Relaxed structures from a DFT study of a regular In-O bond near the interface of amorphous Al2O3 on amorphous In3GaZn2O8

They can include metastable forms and reference structures, such as a clean host or a free molecule. Learned potentials proposed many of the starting structures, and made any amorphous part.

A reaction's end (Al52FGa10HIn30O158Zn20), relaxed in r2SCAN:
272
Lattice="11 0 0 0 11 0 0 0 26.1985" pbc="T T T"
O 0.688 10.238 0.073
In 8.198 3.564 0.206
O 7.494 9.62 0.214
O 5.414 7.122 0.363
In 2.519 3.657 0.558
Zn 3.407 0.356 0.667
O 5.97 3.188 1.046
O 9.319 5.035 1.016
Ga 5.664 5.265 0.953
Zn 7.792 0.527 1.062
In 3.424 7.435 1.119
O 1.304 7.772 1.196
O 3.804 5.181 1.416
In 8.922 8.739 1.41
In 0.176 5.972 1.508
O 8.965 2.113 1.614
Zn 10.9 2.405 1.591
H 5.675 10.556 1.602
O 3.307 9.731 1.748
O 3.286 2.018 1.911
Zn 1.279 9.752 1.911
O 6.101 0.164 2.221
O 0.981 3.875 2.282
O 9.59 7.172 2.507
F 7.13 8.137 2.502
O 0.824 0.783 2.597
O 8.833 10.49 2.618
In 5.318 2.134 2.695
O 6.453 5.523 2.682
Zn 8.4 5.537 2.679
O 4.001 7.268 3.17
Zn 4.221 5.119 3.396
Ga 2.337 1.534 3.471
Zn 8.804 2.663 3.495
Ga 10.336 0.025 3.575
O 0.221 9.371 3.64
O 0.675 6.433 3.693
In 4.121 9.403 3.671
O 7.094 1.853 3.878
O 9.422 4.408 4.009
O 3.646 0.414 4.242
O 4.74 3.438 4.18
Ga 10.254 7.596 4.205
In 0.662 4.345 4.332
In 7.276 10.652 4.293
Zn 2.4 7.02 4.377
In 6.439 7.038 4.41
O 9.963 1.476 4.585
O 5.917 9.133 4.604
O 2.73 5.184 4.783
O 1.775 2.516 4.92
O 8.528 7.162 5.043
O 2.88 8.67 5.271
Zn 1.122 9.45 5.407
In 6.334 2.873 5.595
O 6.865 4.985 5.593
O 8.908 10.139 5.61
Zn 4.405 0.504 6.041
O 10.86 8.037 5.95
O 6.47 0.584 6.086
In 8.947 4.97 6.06
In 3.162 3.869 6.23
O 5.161 6.898 6.157
O 0.111 4.834 6.288
In 9.17 1.048 6.511
Zn 1.22 1.55 6.578
O 4.545 2.368 6.63
O 8.141 2.961 6.749
In 8.895 8.377 6.898
O 1.167 10.628 6.88
Zn 0.412 6.52 7.126
In 3.981 8.244 7.117
Zn 5.886 5.472 7.232
O 10.636 2.024 7.501
O 4.344 10.293 7.59
O 9.38 6.384 7.668
O 2.145 2.822 7.766
O 1.823 7.727 7.882
O 4.195 4.728 8.048
O 7.177 8.727 8.018
In 6.465 10.757 8.061
Ga 0.957 9.428 8.234
O 8.399 0.549 8.424
In 4.021 2.536 8.722
O 10.199 9.109 8.789
In 7.789 2.777 8.858
O 6.833 4.836 8.874
O 5.972 1.713 8.951
In 0.388 3.011 9.129
O 4.413 8.018 9.23
Zn 8.641 5.584 9.27
O 9.446 3.836 9.724
Zn 2.306 7.482 9.817
O 1.836 9.634 9.851
In 3.97 10.088 9.876
O 3.285 1.054 10.002
In 4.848 5.219 10.02
In 6.59 8.16 9.96
In 9.282 0.077 10.226
O 6.089 10.202 10.211
O 10.889 1.321 10.378
O 1.852 3.746 10.399
O 8.524 7.185 10.425
Ga 10.177 8.036 10.355
O 0.548 6.888 10.619
Zn 1.532 0.429 10.685
O 4.636 3.267 10.719
O 7.966 1.662 10.906
Zn 5.968 1.658 10.952
O 3.229 6.305 11.054
O 6.033 6.478 11.168
O 9.87 9.503 11.527
Ga 3.014 2.775 11.591
In 9.233 2.946 11.89
In 1.443 5.316 11.858
O 3.74 9.524 12.013
Zn 7.891 6.375 12.162
O 2.115 1.314 12.334
In 4.502 7.461 12.317
O 10.865 3.987 12.424
O 7.942 4.518 12.593
O 5.294 1.241 12.695
O 6.261 8.575 12.661
Zn 5.521 10.352 12.784
O 2.914 4.1 12.871
O 10.03 1.397 13.315
Ga 9.93 8.965 13.315
O 8.706 7.567 13.5
Ga 0.852 1.448 13.628
O 0.634 8.385 13.732
In 2.471 9.47 13.662
O 0.901 5.676 14.003
O 3.413 7.526 14.019
Ga 5.881 2.059 14.211
O 5.674 3.903 14.25
Al 10.963 4.227 14.151
Al 7.526 4.213 14.285
Zn 3.838 4.495 14.408
O 7.699 2.409 14.457
In 7.131 8.512 14.579
O 1.325 10.954 14.593
O 6.354 10.467 14.653
O 0.936 2.896 14.761
O 9.412 9.925 14.828
Al 0.753 7.093 14.95
O 9.436 4.508 14.993
In 9.146 1.086 15.231
O 7.271 5.699 15.353
O 3.064 9.39 15.728
O 5.234 1.578 15.933
O 4.046 5.773 15.936
Al 8.967 5.966 15.941
O 10.206 7.251 15.853
Al 3.639 7.641 15.875
O 5.62 7.676 15.937
O 1.92 6.896 16.221
Al 6.144 0.071 16.276
O 2.996 3.546 16.331
Al 9.761 8.953 16.314
Al 1.816 10.526 16.3
Al 5.769 5.848 16.405
Al 1.222 2.668 16.53
O 8.073 8.459 16.617
O 10.385 2.087 16.712
Al 2.381 5.226 16.749
O 7.822 0.398 16.794
O 2.029 1.156 16.899
Al 4.522 2.859 16.985
O 0.273 9.707 16.962
O 0.644 4.345 17.086
O 5.725 4.172 17.244
Al 9.762 3.587 17.441
O 5.49 9.855 17.356
O 8.875 5.161 17.515
Al 6.519 8.29 17.478
O 8.032 2.878 17.825
O 3.867 7.774 17.881
O 6.614 6.405 17.978
Al 7.265 4.452 18.122
O 2.556 10.259 18.2
Al 4.085 9.448 18.336
Al 7.883 1.226 18.357
O 4.161 2.005 18.469
O 2.549 5.36 18.507
Al 2.488 1.135 18.744
Al 0.838 9.614 18.704
O 1.4 2.606 18.829
Al 1.092 4.411 19.096
Al 2.792 7.008 19.055
O 6.438 0.625 19.181
O 10.155 3.515 19.24
O 1.355 8.001 19.228
O 6.822 8.581 19.221
O 10.162 9.103 19.324
O 9.301 0.894 19.376
Al 10.852 1.877 19.548
O 0 5.766 19.486
O 0.771 0.244 19.553
Al 7.194 6.88 19.681
O 7.519 4.689 19.882
Al 10.658 7.45 19.947
Al 5.004 1.508 19.976
Al 9.406 5.066 20.029
O 8.893 6.835 20.064
O 4.507 9.534 20.061
Al 6.302 9.982 20.29
Al 9.442 10.368 20.283
O 3.272 0.899 20.459
O 3.512 6.798 20.661
O 5.859 2.84 20.936
O 1.792 4.346 20.906
O 5.992 6.363 20.878
O 7.922 10.216 21.066
O 0.38 1.943 21.297
Al 6.14 4.621 21.259
Al 0.928 0.235 21.449
O 5.529 0.371 21.42
O 1.977 9.826 21.527
Al 3.725 10.401 21.493
Al 2.91 5.49 21.649
O 0.127 7.433 21.663
O 9.755 4.733 21.76
Al 4.92 7.5 21.756
O 10.37 10.476 21.761
O 6.149 8.779 21.96
Al 1.316 3.142 22.099
Al 6.421 1.692 22.234
O 4.357 4.593 22.194
Al 1.665 8.19 22.41
Al 0.126 5.82 22.625
O 3.57 8.445 22.615
Al 7.548 9.533 22.638
O 8.112 2.169 22.662
O 7.135 4.805 22.803
O 1.93 6.355 22.825
O 2.747 2.469 22.934
Al 8.681 3.898 22.881
O 3.908 10.943 23.323
O 0.652 4.109 23.359
O 1.004 0.443 23.465
Al 4.135 3.406 23.47
O 8.982 8.914 23.455
Al 10.454 10.026 23.451
O 7.007 0.006 23.605
O 5.125 6.719 23.566
O 5.543 2.333 23.658
Al 2.627 0.97 23.857
O 0.691 8.796 23.885
Al 6.554 5.859 24.138
O 10.161 6.075 24.086
Al 8.325 1.203 24.183
Al 4.074 7.999 24.239
Al 5.346 10.837 24.37
O 9.227 3.62 24.529
Al 9.291 7.499 24.534
O 9.788 0.324 24.572
O 7.544 7.193 24.841
O 5.311 9.145 24.835
Al 10.91 4.161 24.95
O 4.03 3.495 25.24
Al 0.485 0.788 25.316
O 2.761 8.03 25.368
O 2.299 1.18 25.541
O 6.521 4.744 25.506
O 7.407 1.776 25.576
Al 5.591 2.493 25.567
Al 0.954 8.522 25.676
O 5.019 0.785 25.809
O 0.162 2.488 25.848
Al 6.5 8.304 25.827
O 1.066 5.019 26.016
O 10.131 8.047 25.977

A reaction's end (Al52FGa10HIn30O158Zn20), relaxed in r2SCAN:
272
Lattice="11 0 0 0 11 0 0 0 26.1985" pbc="T T T"
In 8.145 3.634 0.24
O 0.286 10.064 0.186
O 7.607 9.556 0.279
O 5.449 7.206 0.451
Zn 3.493 0.346 0.742
In 2.495 3.734 0.683
Zn 7.835 0.583 1.039
O 9.212 5.138 1.029
Ga 5.662 5.33 0.995
O 5.921 3.261 1.097
In 3.432 7.509 1.15
In 9.422 9.041 1.101
O 1.296 7.78 1.162
O 3.803 5.232 1.432
In 0.047 6.066 1.388
H 5.736 10.626 1.538
O 8.969 2.194 1.576
Zn 10.89 2.33 1.603
O 3.307 9.725 1.832
O 3.267 1.917 2.043
Zn 1.303 9.784 1.964
O 6.181 0.282 2.085
O 0.977 3.824 2.252
O 9.422 7.44 2.418
O 0.659 0.735 2.538
O 8.839 10.533 2.551
O 6.474 5.714 2.687
Zn 8.417 5.675 2.72
In 5.309 2.176 2.763
O 3.86 7.254 3.194
Zn 4.136 5.19 3.439
Ga 2.117 1.429 3.478
Zn 8.835 2.688 3.486
O 0.538 6.43 3.569
O 0.223 9.344 3.606
Ga 10.21 10.935 3.741
In 4.083 9.371 3.796
O 7.116 1.939 3.868
O 9.401 4.455 3.977
Ga 10.214 7.699 4.131
O 6.099 8.931 4.081
In 7.207 10.693 4.212
F 4.998 0.396 4.327
O 4.719 3.525 4.256
In 0.615 4.364 4.291
Zn 2.229 7.021 4.341
O 2.613 10.957 4.511
O 9.992 1.532 4.611
In 6.453 6.905 4.567
O 2.637 5.206 4.803
O 1.728 2.553 4.888
O 8.561 7.132 5.024
O 2.907 8.498 5.379
Zn 1.245 9.565 5.357
O 9.054 10.126 5.367
O 6.85 4.947 5.584
In 6.318 2.76 5.66
O 10.922 8.07 5.902
Zn 3.735 0.378 6.115
In 3.187 3.773 6.125
In 8.948 4.961 6.058
O 6.916 0.621 6.153
O 0.087 4.829 6.263
O 5.267 6.928 6.293
In 9.054 1.045 6.492
Zn 1.097 1.577 6.523
O 4.466 2.133 6.562
O 8.12 3.042 6.809
In 8.97 8.398 6.852
O 1.307 10.64 6.962
Zn 0.411 6.521 7.075
In 3.911 8.126 7.203
Zn 5.94 5.404 7.265
O 10.558 1.982 7.514
O 4.375 10.213 7.533
O 2.114 2.81 7.72
O 9.38 6.394 7.655
O 1.803 7.672 7.943
O 7.241 8.763 7.944
O 4.239 4.616 7.983
In 6.451 10.773 8.032
Ga 0.972 9.408 8.248
O 8.406 0.538 8.485
In 3.992 2.489 8.676
O 10.216 9.081 8.775
O 5.966 1.722 8.932
In 7.814 2.764 8.896
O 6.842 4.83 8.927
In 0.377 2.982 9.111
Zn 8.672 5.577 9.262
O 4.452 7.957 9.252
O 9.463 3.839 9.766
O 3.283 0.985 9.927
Zn 2.222 7.466 9.889
In 6.608 8.118 9.859
O 1.845 9.575 9.885
In 3.983 10.034 9.873
In 4.825 5.203 9.993
O 6.098 10.155 10.178
In 9.269 0.099 10.28
O 10.905 1.308 10.392
O 1.801 3.755 10.409
O 8.507 7.181 10.417
Ga 10.151 8.042 10.354
Zn 1.549 0.41 10.665
O 4.588 3.247 10.691
O 0.492 6.878 10.697
Zn 5.936 1.668 10.932
O 7.947 1.699 10.946
O 3.206 6.282 11.05
O 6.026 6.463 11.146
O 9.858 9.499 11.54
Ga 2.979 2.813 11.588
In 9.226 2.967 11.94
In 1.403 5.312 11.902
O 3.766 9.495 12.003
Zn 7.857 6.408 12.172
O 2.135 1.321 12.307
In 4.516 7.429 12.304
O 10.846 3.988 12.524
O 5.317 1.201 12.677
O 7.987 4.566 12.69
O 6.273 8.533 12.698
Zn 5.549 10.314 12.76
O 2.909 4.122 12.873
O 10.05 1.377 13.317
Ga 9.946 8.947 13.325
O 8.723 7.553 13.523
Ga 0.877 1.438 13.616
In 2.492 9.44 13.647
O 0.647 8.367 13.745
O 3.425 7.505 14.009
O 0.914 5.662 14.064
Ga 5.902 1.99 14.206
O 5.645 3.843 14.247
Al 7.441 4.187 14.313
Al 10.996 4.206 14.255
Zn 3.813 4.444 14.441
O 7.716 2.402 14.454
In 7.158 8.529 14.594
O 6.376 10.486 14.65
O 1.361 10.936 14.564
O 0.989 2.858 14.777
O 9.417 9.91 14.838
Al 0.767 7.095 14.983
In 9.181 1.077 15.236
O 9.541 4.425 15.263
O 7.297 5.646 15.401
O 3.11 9.386 15.712
O 5.261 1.566 15.942
O 4.061 5.775 15.932
O 10.223 7.25 15.885
Al 3.663 7.637 15.864
O 5.644 7.669 15.936
Al 8.974 5.983 16.02
O 1.949 6.916 16.241
Al 6.168 0.063 16.285
O 3.037 3.549 16.318
Al 9.779 8.954 16.332
Al 1.86 10.52 16.272
Al 5.771 5.852 16.429
Al 1.273 2.65 16.556
O 8.091 8.431 16.63
O 10.435 2.055 16.722
Al 2.403 5.233 16.748
O 7.851 0.385 16.787
O 2.104 1.141 16.867
O 0.314 9.705 16.927
Al 4.55 2.855 16.98
O 0.698 4.359 17.04
Al 9.785 3.636 17.28
O 5.731 4.177 17.251
O 5.516 9.846 17.36
Al 6.531 8.281 17.491
O 8.892 5.216 17.618
O 8.053 2.901 17.738
O 3.897 7.762 17.898
O 6.605 6.414 17.993
Al 7.272 4.449 18.124
O 2.587 10.251 18.186
Al 7.902 1.261 18.324
Al 4.107 9.438 18.336
O 4.188 2.017 18.466
O 2.572 5.353 18.507
Al 2.527 1.129 18.72
Al 0.863 9.612 18.667
O 1.437 2.603 18.756
O 10.199 3.523 19.119
Al 1.098 4.406 19.066
Al 2.804 7 19.064
O 6.458 0.664 19.158
O 1.375 8.013 19.226
O 6.828 8.586 19.235
O 9.309 0.898 19.337
O 10.161 9.104 19.251
O 0.034 5.786 19.441
O 0.786 0.244 19.491
Al 10.86 1.882 19.455
Al 7.197 6.881 19.696
O 7.511 4.685 19.877
Al 9.422 5.055 19.898
Al 10.658 7.458 19.908
Al 5.031 1.546 19.981
O 8.904 6.829 20.035
O 4.523 9.555 20.061
Al 9.427 10.361 20.223
Al 6.31 10.013 20.28
O 3.283 0.929 20.446
O 3.501 6.788 20.688
O 1.794 4.326 20.906
O 5.993 6.371 20.905
O 5.844 2.876 20.963
O 7.926 10.23 21.048
O 0.386 1.932 21.221
Al 6.192 4.627 21.277
Al 0.917 0.229 21.376
O 5.553 0.416 21.405
O 1.998 9.85 21.507
Al 3.742 10.448 21.466
O 9.824 4.654 21.6
O 0.109 7.464 21.628
Al 2.89 5.479 21.683
O 10.372 10.445 21.69
Al 4.914 7.516 21.772
O 6.134 8.819 21.99
Al 1.297 3.108 22.078
Al 6.447 1.738 22.273
O 4.302 4.585 22.292
Al 1.658 8.193 22.378
Al 0.066 5.792 22.506
O 3.539 8.433 22.624
Al 7.53 9.617 22.645
O 8.113 2.324 22.663
O 7.165 4.869 22.823
O 1.844 6.338 22.819
Al 8.802 4.117 22.947
O 2.667 2.4 23.016
O 0.595 4.072 23.338
O 3.932 10.934 23.29
O 0.92 0.419 23.424
Al 10.439 10.055 23.391
Al 4.054 3.362 23.523
O 8.962 8.951 23.457
O 7.024 0.123 23.58
O 5.101 6.76 23.586
O 5.507 2.358 23.693
O 9.756 5.934 23.73
Al 2.568 0.831 23.859
O 0.7 8.828 23.861
Al 6.513 5.882 24.135
Al 8.402 1.437 24.193
Al 4.103 8.082 24.243
Al 9.214 7.429 24.392
Al 5.37 10.906 24.355
O 9.749 0.346 24.564
O 9.294 3.431 24.582
O 7.505 7.204 24.829
O 5.361 9.206 24.858
Al 0.02 3.867 24.967
Al 0.435 0.62 25.346
O 3.914 3.407 25.312
O 2.785 8.066 25.374
O 2.24 0.612 25.542
O 6.451 4.77 25.51
O 7.375 1.844 25.592
Al 5.563 2.525 25.608
Al 0.971 8.427 25.615
O 5.002 0.817 25.809
O 10.241 7.719 25.801
Al 6.551 8.331 25.847
O 0.372 2.339 25.866
O 0.964 4.969 25.986

A reaction's end (Al52FGa10HIn30O158Zn20), relaxed in r2SCAN:
272
Lattice="11 0 0 0 11 0 0 0 26.1985" pbc="T T T"
O 5.263 6.96 0.129
O 0.363 10.146 0.178
In 8.244 3.545 0.29
In 2.469 3.705 0.579
Zn 3.558 0.369 0.74
Zn 6.912 0.266 0.783
Ga 5.621 5.227 0.944
O 9.215 5.192 0.98
O 5.952 3.221 1.106
In 3.4 7.418 1.097
In 9.262 9.12 1.086
O 1.3 7.796 1.194
O 3.766 5.171 1.448
In 0.062 6.095 1.418
Zn 10.963 2.463 1.578
F 7.005 8.067 1.552
O 9.095 2.258 1.682
O 3.255 9.712 1.704
O 3.287 2.051 1.912
Zn 1.301 9.768 1.922
O 0.999 3.965 2.274
O 9.493 7.485 2.427
O 5.859 0.115 2.451
O 0.829 0.842 2.538
Zn 8.401 5.767 2.634
O 8.828 10.514 2.607
O 6.447 5.62 2.675
In 5.331 2.149 2.754
H 6.52 8.659 2.946
O 3.965 7.321 3.135
Zn 4.079 5.123 3.385
Ga 10.333 0.116 3.483
Ga 2.305 1.585 3.451
Zn 8.847 2.777 3.504
In 4.201 9.508 3.547
O 0.6 6.533 3.638
O 0.253 9.475 3.648
O 7.14 2.006 3.943
O 6.247 8.841 3.885
O 9.403 4.551 3.997
Ga 10.197 7.737 4.136
O 4.699 3.496 4.21
In 7.296 10.81 4.156
O 3.463 0.367 4.284
In 0.637 4.456 4.294
Zn 2.344 7.133 4.279
O 9.98 1.505 4.586
In 6.413 6.745 4.556
O 2.692 5.307 4.824
O 1.755 2.598 4.891
O 8.501 7.144 5.018
O 2.978 8.727 5.233
Zn 1.189 9.496 5.378
In 6.276 2.854 5.647
O 8.775 10.168 5.615
O 6.831 4.959 5.698
O 6.223 0.39 5.92
O 10.826 8.118 5.908
Zn 4.213 0.496 6.066
In 8.96 4.967 6.063
In 3.124 3.904 6.211
O 0.118 4.861 6.283
O 5.247 7.026 6.267
In 9.207 1.038 6.494
Zn 1.19 1.607 6.534
O 4.483 2.363 6.621
O 8.109 2.919 6.736
In 8.85 8.398 6.868
O 1.155 10.671 6.865
Zn 0.376 6.58 7.064
In 3.887 8.253 7.16
Zn 5.869 5.518 7.334
O 10.622 2.052 7.503
O 9.351 6.408 7.646
O 4.264 10.303 7.631
O 2.122 2.853 7.751
O 1.79 7.766 7.861
O 7.161 8.744 8.041
In 6.415 10.754 7.984
O 4.176 4.752 8.055
Ga 0.93 9.475 8.223
O 8.355 0.542 8.37
In 3.991 2.553 8.717
O 10.176 9.143 8.788
O 5.95 1.713 8.878
In 7.786 2.768 8.854
O 6.833 4.821 8.909
In 0.386 3.024 9.134
Zn 8.64 5.594 9.265
O 4.375 8.036 9.258
O 9.444 3.844 9.707
Zn 2.288 7.503 9.826
O 1.805 9.649 9.847
In 3.941 10.111 9.888
O 3.253 1.08 10.012
In 6.577 8.203 9.998
In 4.837 5.199 10.058
In 9.268 0.053 10.161
O 6.061 10.255 10.189
Ga 10.172 8.043 10.347
O 10.856 1.322 10.359
O 1.872 3.729 10.393
O 8.516 7.197 10.414
O 0.539 6.883 10.596
Zn 1.494 0.432 10.694
O 4.652 3.239 10.706
Zn 5.967 1.576 10.898
O 7.964 1.648 10.863
O 3.217 6.304 11.054
O 6.028 6.482 11.166
O 9.865 9.509 11.514
Ga 3.03 2.738 11.586
In 1.452 5.296 11.847
In 9.234 2.918 11.877
O 3.728 9.524 12.012
Zn 7.899 6.36 12.144
O 2.105 1.293 12.336
In 4.498 7.465 12.311
O 10.869 3.967 12.403
O 7.949 4.504 12.571
O 6.265 8.592 12.622
O 5.292 1.241 12.672
Zn 5.504 10.354 12.799
O 2.933 4.079 12.854
O 10.032 1.389 13.31
Ga 9.929 8.964 13.301
O 8.702 7.566 13.477
Ga 0.851 1.436 13.636
O 0.633 8.372 13.712
In 2.464 9.462 13.662
O 0.904 5.665 13.978
O 3.417 7.517 14.013
Al 10.967 4.214 14.131
Ga 5.883 2.061 14.189
O 5.681 3.904 14.233
Al 7.534 4.207 14.267
O 7.702 2.4 14.434
Zn 3.838 4.483 14.406
In 7.132 8.498 14.565
O 6.35 10.447 14.646
O 1.322 10.942 14.598
O 0.947 2.893 14.752
O 9.417 9.917 14.819
Al 0.76 7.08 14.931
O 9.44 4.5 14.967
In 9.146 1.078 15.223
O 7.28 5.695 15.336
O 3.075 9.38 15.719
O 10.211 7.238 15.832
O 5.241 1.57 15.911
O 4.056 5.766 15.931
Al 8.977 5.951 15.928
Al 3.647 7.631 15.872
O 5.63 7.668 15.928
O 1.925 6.882 16.205
Al 6.146 0.06 16.267
O 3.01 3.54 16.319
Al 9.772 8.941 16.303
Al 1.831 10.516 16.301
Al 5.781 5.84 16.396
Al 1.236 2.659 16.522
O 8.082 8.45 16.605
O 10.396 2.076 16.694
O 7.825 0.391 16.779
Al 2.389 5.219 16.75
O 2.049 1.149 16.888
O 0.287 9.691 16.95
Al 4.537 2.851 16.971
O 0.658 4.333 17.08
O 5.743 4.162 17.225
Al 9.776 3.57 17.438
O 5.504 9.842 17.352
O 8.888 5.144 17.498
Al 6.536 8.277 17.478
O 8.045 2.865 17.821
O 3.877 7.76 17.881
O 6.627 6.394 17.97
Al 7.277 4.441 18.114
O 2.574 10.247 18.185
Al 7.899 1.211 18.348
Al 4.101 9.435 18.336
O 4.188 2 18.456
O 2.562 5.35 18.507
Al 2.514 1.125 18.736
Al 0.85 9.593 18.691
O 1.415 2.587 18.818
Al 1.111 4.391 19.1
Al 2.811 6.995 19.069
O 6.458 0.611 19.173
O 10.171 3.491 19.227
O 1.371 7.986 19.221
O 6.838 8.562 19.224
O 10.17 9.076 19.3
O 9.319 0.863 19.357
O 0.794 0.216 19.544
Al 10.868 1.849 19.539
O 0.017 5.745 19.49
Al 7.205 6.854 19.688
O 7.529 4.688 19.871
Al 10.676 7.433 19.948
Al 5.038 1.513 19.97
Al 9.419 5.04 20.024
O 8.91 6.813 20.07
O 4.526 9.531 20.057
Al 6.319 9.967 20.293
Al 9.445 10.335 20.266
O 3.3 0.907 20.445
O 3.513 6.79 20.684
O 5.888 2.833 20.946
O 1.815 4.308 20.905
O 5.997 6.348 20.887
O 7.935 10.199 21.073
O 0.393 1.905 21.283
Al 6.169 4.608 21.284
Al 0.942 0.195 21.44
O 5.546 0.373 21.409
O 2.039 9.818 21.541
Al 3.772 10.427 21.479
O 9.786 4.67 21.731
Al 2.917 5.467 21.664
O 0.161 7.423 21.659
O 10.39 10.419 21.731
Al 4.933 7.479 21.803
O 6.147 8.786 21.981
Al 1.338 3.09 22.09
O 4.344 4.553 22.218
Al 6.437 1.681 22.265
Al 1.716 8.168 22.436
Al 0.135 5.785 22.584
O 8.122 2.185 22.691
O 3.587 8.388 22.699
Al 7.552 9.538 22.657
O 7.178 4.808 22.818
O 1.922 6.316 22.838
Al 8.727 3.908 22.924
O 2.73 2.381 22.97
O 0.678 4.075 23.338
O 3.97 10.912 23.325
O 0.984 0.407 23.44
Al 10.452 10.009 23.428
Al 4.096 3.358 23.481
O 5.163 6.684 23.538
O 8.983 8.88 23.46
O 7.01 0.039 23.594
O 5.543 2.357 23.668
Al 2.621 0.847 23.862
O 0.715 8.809 23.882
O 10.064 5.98 23.977
Al 8.346 1.245 24.226
Al 6.55 5.817 24.174
Al 4.151 7.935 24.325
Al 5.38 10.781 24.393
O 9.801 0.328 24.549
Al 9.254 7.411 24.483
O 9.284 3.509 24.577
Al 10.965 4.087 24.926
O 7.547 7.116 24.914
O 5.354 9.116 24.959
Al 0.478 0.707 25.338
O 3.961 3.431 25.262
O 2.747 8.013 25.361
Al 5.643 2.617 25.548
O 6.465 4.593 25.462
O 2.306 0.771 25.554
O 7.404 1.812 25.613
Al 0.966 8.467 25.646
O 5.147 0.797 25.845
O 0.389 2.464 25.831
O 10.212 7.846 25.891
O 1.006 5.056 25.997
Al 6.569 8.236 26.006
O 7.653 9.718 26.106
